Relaxed structures from a DFT study of the reaction SiH4* → SiH3* + H* on Si-terminated CoSi2(111) precovered with 3.6 CO per nm²

They can include metastable forms and reference structures, such as a clean host or a free molecule. Learned potentials proposed many of the starting structures, and made any amorphous part.

A slab (C4Co36O4Si72), relaxed in rev-vdW-DF2 with the first 54 atoms held:
116
Lattice="11.3475 0 0 -5.6737 9.8272 0 0 0 27.5" pbc="T T F"
Si 0 2.184 6
Si 3.783 2.184 6
Si 7.565 2.184 6
Si -1.891 5.46 6
Si 1.891 5.46 6
Si 5.674 5.46 6
Si -3.782 8.735 6
Si 0 8.735 6
Si 3.783 8.735 6
Co 1.891 1.092 6.772
Co 5.674 1.092 6.772
Co 9.456 1.092 6.772
Co 0 4.368 6.772
Co 3.783 4.368 6.772
Co 7.565 4.368 6.772
Co -1.891 7.643 6.772
Co 1.891 7.643 6.772
Co 5.674 7.643 6.772
Si 0 0 7.544
Si 3.783 0 7.544
Si 7.565 0 7.544
Si -1.891 3.276 7.544
Si 1.891 3.276 7.544
Si 5.674 3.276 7.544
Si -3.783 6.552 7.544
Si 0 6.552 7.544
Si 3.783 6.552 7.544
Si 1.891 1.092 9.088
Si 5.674 1.092 9.088
Si 9.456 1.092 9.088
Si 0 4.368 9.088
Si 3.783 4.368 9.088
Si 7.565 4.368 9.088
Si -1.891 7.643 9.088
Si 1.891 7.643 9.088
Si 5.674 7.643 9.088
Co 0 0 9.861
Co 3.783 0 9.861
Co 7.565 0 9.861
Co -1.891 3.276 9.861
Co 1.891 3.276 9.861
Co 5.674 3.276 9.861
Co -3.783 6.552 9.861
Co 0 6.552 9.861
Co 3.783 6.552 9.861
Si 0 2.184 10.633
Si 3.783 2.184 10.633
Si 7.565 2.184 10.633
Si -1.891 5.46 10.633
Si 1.891 5.46 10.633
Si 5.674 5.46 10.633
Si -3.782 8.735 10.633
Si 0 8.735 10.633
Si 3.783 8.735 10.633
Si 7.538 0.015 12.173
Si -1.904 3.297 12.161
Si 1.862 3.292 12.182
Si 5.676 3.273 12.167
Si -0.025 6.551 12.161
Si 3.784 6.572 12.177
Si 7.55 6.559 12.151
Si -1.889 9.825 12.167
Si 5.656 9.815 12.178
Co -0.034 2.178 12.949
Co 3.771 2.19 12.91
Co 1.879 5.491 12.949
Co 5.681 5.457 12.948
Co -3.777 8.729 12.948
Co 7.572 2.202 12.996
Co -1.925 5.479 12.992
Co -0.012 8.719 12.996
Co 3.748 8.755 13
Si 1.878 1.098 13.676
Si 5.655 1.102 13.693
Si 9.441 1.103 13.748
Si -0.014 4.375 13.685
Si 3.77 4.375 13.676
Si 7.548 4.379 13.723
Si 5.664 7.648 13.694
Si -1.91 7.652 13.723
Si 1.873 7.65 13.748
Si -0.018 2.169 15.231
Si 3.734 2.211 15.171
Si 5.673 5.429 15.221
Si 1.894 5.481 15.23
Si -3.758 8.75 15.221
Si 7.548 2.239 15.279
Si -1.959 5.497 15.265
Si -0.058 8.721 15.279
Si 3.748 8.754 15.292
Co 1.865 1.103 16.002
Co 5.645 1.107 16.006
Co -0.024 4.38 15.992
Co 3.759 4.384 16.002
Co 5.652 7.655 16.006
Co 9.427 1.103 16.363
Co 7.545 4.377 16.371
Co -1.911 7.655 16.371
Co 1.866 7.66 16.362
Si 7.45 0.064 16.618
Si -1.819 3.335 16.631
Si 1.879 3.282 16.642
Si -0.017 6.457 16.63
Si 7.451 6.616 16.648
Si 3.748 0.135 16.67
Si 5.539 3.237 16.67
Si 3.852 6.503 16.652
Si -5.599 9.79 16.653
C 9.441 1.059 18.11
C 7.522 4.332 18.117
C -1.883 7.698 18.117
C 1.91 7.656 18.109
O 9.437 1.037 19.272
O 7.519 4.31 19.279
O -1.865 7.713 19.278
O 1.927 7.659 19.271
